Relaxed surfaces of YCr4C4 (I4/m)

Miller indices refer to the conventional cell with roughly a = 7.9 Å, c = 3.2 Å. A slab's termination, or an adsorbate's site, needn't be the most stable one. Unless it was free, the lattice is the bulk crystal's, which may come from another functional.

A (130) slab (12 C, 12 Cr and 3 Y atoms, net moment 11.2 μB), relaxed in RPBE:
27
Lattice="3.2545 0 0 1.6272 12.3586 0 0 0 21.6026" pbc="T T F"
Cr 3.254 0.487 7.729
C 3.254 2.393 7.952
C 1.627 5.408 8.141
Cr 3.254 4.319 8.217
Y 3.254 7.457 8.445
C 1.627 9.478 8.457
C 1.627 0.078 8.649
Cr 3.254 10.498 8.848
Cr 1.627 2.098 8.955
Cr 1.627 5.373 10.109
C 1.627 7.292 10.421
Cr 1.627 9.193 10.49
C 3.254 10.317 10.74
Y 0 0 10.801
C 1.627 2.042 10.863
Cr 3.254 3.166 11.112
C 3.254 5.067 11.182
Cr 3.254 6.986 11.494
Cr 3.254 10.26 12.648
Cr 1.627 1.861 12.755
C 3.254 12.281 12.954
C 3.254 2.88 13.146
Y 1.627 4.901 13.157
Cr 1.627 8.04 13.386
C 3.254 6.951 13.462
C 1.627 9.966 13.651
Cr 1.627 11.872 13.874

A (130) slab with N added as an adsorbate (24 C, 24 Cr, 1 N and 6 Y atoms, net moment 18.9 μB), relaxed in RPBE with the first 28 atoms held:
55
Lattice="6.5089 0 0 1.6272 12.3586 0 0 0 21.6026" pbc="T T F"
Cr 3.254 0.487 6.479
Cr 6.509 0.487 6.479
C 3.254 2.393 6.702
C 6.509 2.393 6.702
C 1.627 5.408 6.891
C 4.882 5.408 6.891
Cr 3.254 4.319 6.967
Cr 6.509 4.319 6.967
Y 3.254 7.457 7.195
Y 6.509 7.457 7.195
C 1.627 9.478 7.207
C 4.882 9.478 7.207
C 1.627 0.078 7.399
C 4.882 0.078 7.399
Cr 3.254 10.498 7.598
Cr 6.509 10.498 7.598
Cr 1.627 2.098 7.705
Cr 4.882 2.098 7.705
Cr 1.627 5.373 8.859
Cr 4.882 5.373 8.859
C 1.627 7.292 9.171
C 4.882 7.292 9.171
Cr 1.627 9.193 9.24
Cr 4.882 9.193 9.24
C 3.254 10.317 9.49
C 6.509 10.317 9.49
Y 0 0 9.551
Y 3.254 0 9.551
C 4.88 1.998 9.644
C 1.629 2.091 9.595
Cr 3.278 3.165 9.877
Cr 6.486 3.159 9.877
C 3.257 5.072 9.939
C 6.506 5.061 9.93
Cr 6.508 6.972 10.242
Cr 3.256 6.999 10.256
Cr 3.254 10.193 11.343
C 3.254 12.245 11.426
Cr 1.628 1.883 11.48
Cr 6.51 10.398 11.468
Cr 4.882 1.824 11.56
C 3.255 2.882 11.888
C 6.509 2.884 11.888
Y 1.629 4.911 11.905
Y 4.88 4.902 11.916
C 6.51 12.273 11.935
C 6.509 6.946 12.196
C 3.254 6.969 12.228
Cr 1.621 8.052 12.156
Cr 4.888 8.051 12.158
C 1.634 9.98 12.392
C 4.876 9.981 12.389
Cr 1.96 11.849 12.734
Cr 4.548 11.85 12.734
N 3.258 12.017 13.96

A (130) slab with N added as an adsorbate (24 C, 24 Cr, 1 N and 6 Y atoms, net moment 23.3 μB), relaxed in RPBE with the first 28 atoms held:
55
Lattice="6.5089 0 0 1.6272 12.3586 0 0 0 21.6026" pbc="T T F"
Cr 3.254 0.487 6.479
Cr 6.509 0.487 6.479
C 3.254 2.393 6.702
C 6.509 2.393 6.702
C 1.627 5.408 6.891
C 4.882 5.408 6.891
Cr 3.254 4.319 6.967
Cr 6.509 4.319 6.967
Y 3.254 7.457 7.195
Y 6.509 7.457 7.195
C 1.627 9.478 7.207
C 4.882 9.478 7.207
C 1.627 0.078 7.399
C 4.882 0.078 7.399
Cr 3.254 10.498 7.598
Cr 6.509 10.498 7.598
Cr 1.627 2.098 7.705
Cr 4.882 2.098 7.705
Cr 1.627 5.373 8.859
Cr 4.882 5.373 8.859
C 1.627 7.292 9.171
C 4.882 7.292 9.171
Cr 1.627 9.193 9.24
Cr 4.882 9.193 9.24
C 3.254 10.317 9.49
C 6.509 10.317 9.49
Y 0 0 9.551
Y 3.254 0 9.551
C 1.622 2.054 9.622
C 4.887 2.055 9.622
Cr 3.254 3.163 9.892
Cr 6.509 3.176 9.862
C 6.509 5.077 9.938
C 3.255 5.076 9.981
Cr 6.508 6.996 10.246
Cr 3.256 6.993 10.254
Cr 3.282 10.323 11.412
Cr 6.481 10.325 11.409
Cr 1.584 1.85 11.54
Cr 4.925 1.85 11.54
C 3.187 12.25 11.599
C 6.576 12.252 11.599
C 6.509 2.9 11.921
Y 1.62 4.958 11.936
Y 4.889 4.958 11.935
Cr 1.618 8.083 12.149
C 3.254 3.033 12.185
C 3.259 7.015 12.212
C 6.506 6.968 12.222
Cr 4.892 8.09 12.175
C 1.625 10.003 12.394
C 4.883 10.068 12.373
Cr 1.627 11.887 12.633
Cr 4.882 12.23 12.563
N 3.254 1.822 12.786

A (130) slab with N added as an adsorbate (24 C, 24 Cr, 1 N and 6 Y atoms, net moment 20 μB), relaxed in RPBE with the first 28 atoms held:
55
Lattice="6.5089 0 0 1.6272 12.3586 0 0 0 21.6026" pbc="T T F"
Cr 3.254 0.487 6.479
Cr 6.509 0.487 6.479
C 3.254 2.393 6.702
C 6.509 2.393 6.702
C 1.627 5.408 6.891
C 4.882 5.408 6.891
Cr 3.254 4.319 6.967
Cr 6.509 4.319 6.967
Y 3.254 7.457 7.195
Y 6.509 7.457 7.195
C 1.627 9.478 7.207
C 4.882 9.478 7.207
C 1.627 0.078 7.399
C 4.882 0.078 7.399
Cr 3.254 10.498 7.598
Cr 6.509 10.498 7.598
Cr 1.627 2.098 7.705
Cr 4.882 2.098 7.705
Cr 1.627 5.373 8.859
Cr 4.882 5.373 8.859
C 1.627 7.292 9.171
C 4.882 7.292 9.171
Cr 1.627 9.193 9.24
Cr 4.882 9.193 9.24
C 3.254 10.317 9.49
C 6.509 10.317 9.49
Y 0 0 9.551
Y 3.254 0 9.551
C 1.628 2.043 9.611
C 4.881 2.044 9.611
Cr 3.255 3.168 9.867
Cr 6.509 3.167 9.86
C 3.254 5.067 9.935
C 6.509 5.067 9.932
Cr 3.253 6.984 10.247
Cr 6.511 6.985 10.247
Cr 3.27 10.288 11.395
Cr 6.493 10.287 11.395
Cr 1.628 1.855 11.499
Cr 4.88 1.855 11.499
C 3.282 12.274 11.693
C 6.481 12.274 11.691
C 3.255 2.873 11.891
C 6.509 2.878 11.877
Y 1.625 4.899 11.915
Y 4.883 4.903 11.912
Cr 1.628 8.048 12.139
C 3.251 6.959 12.209
C 6.512 6.962 12.208
Cr 4.881 8.057 12.153
C 1.627 9.986 12.316
C 4.882 9.974 12.43
Cr 1.626 11.922 12.734
Cr 4.882 11.875 12.663
N 1.623 12.162 14.282

A (130) slab (24 C, 24 Cr and 6 Y atoms, net moment 22.3 μB), relaxed in RPBE with the first 28 atoms held:
54
Lattice="6.5089 0 0 1.6272 12.3586 0 0 0 21.6026" pbc="T T F"
Cr 3.254 0.487 6.479
Cr 6.509 0.487 6.479
C 3.254 2.393 6.702
C 6.509 2.393 6.702
C 1.627 5.408 6.891
C 4.882 5.408 6.891
Cr 3.254 4.319 6.967
Cr 6.509 4.319 6.967
Y 3.254 7.457 7.195
Y 6.509 7.457 7.195
C 1.627 9.478 7.207
C 4.882 9.478 7.207
C 1.627 0.078 7.399
C 4.882 0.078 7.399
Cr 3.254 10.498 7.598
Cr 6.509 10.498 7.598
Cr 1.627 2.098 7.705
Cr 4.882 2.098 7.705
Cr 1.627 5.373 8.859
Cr 4.882 5.373 8.859
C 1.627 7.292 9.171
C 4.882 7.292 9.171
Cr 1.627 9.193 9.24
Cr 4.882 9.193 9.24
C 3.254 10.317 9.49
C 6.509 10.317 9.49
Y 0 0 9.551
Y 3.254 0 9.551
C 1.627 2.042 9.613
C 4.882 2.042 9.613
Cr 3.255 3.166 9.863
Cr 6.509 3.166 9.863
C 3.254 5.067 9.933
C 6.509 5.067 9.932
Cr 3.254 6.986 10.244
Cr 6.509 6.985 10.244
Cr 3.254 10.261 11.399
Cr 6.509 10.26 11.399
Cr 1.627 1.861 11.505
Cr 4.882 1.861 11.505
C 3.254 12.281 11.704
C 6.509 12.281 11.704
C 3.254 2.881 11.897
C 6.509 2.881 11.897
Y 1.627 4.902 11.908
Y 4.881 4.902 11.908
Cr 1.628 8.041 12.136
Cr 4.881 8.04 12.136
C 3.254 6.95 12.213
C 6.509 6.953 12.211
C 1.627 9.966 12.402
C 4.882 9.966 12.401
Cr 1.627 11.872 12.624
Cr 4.881 11.872 12.624
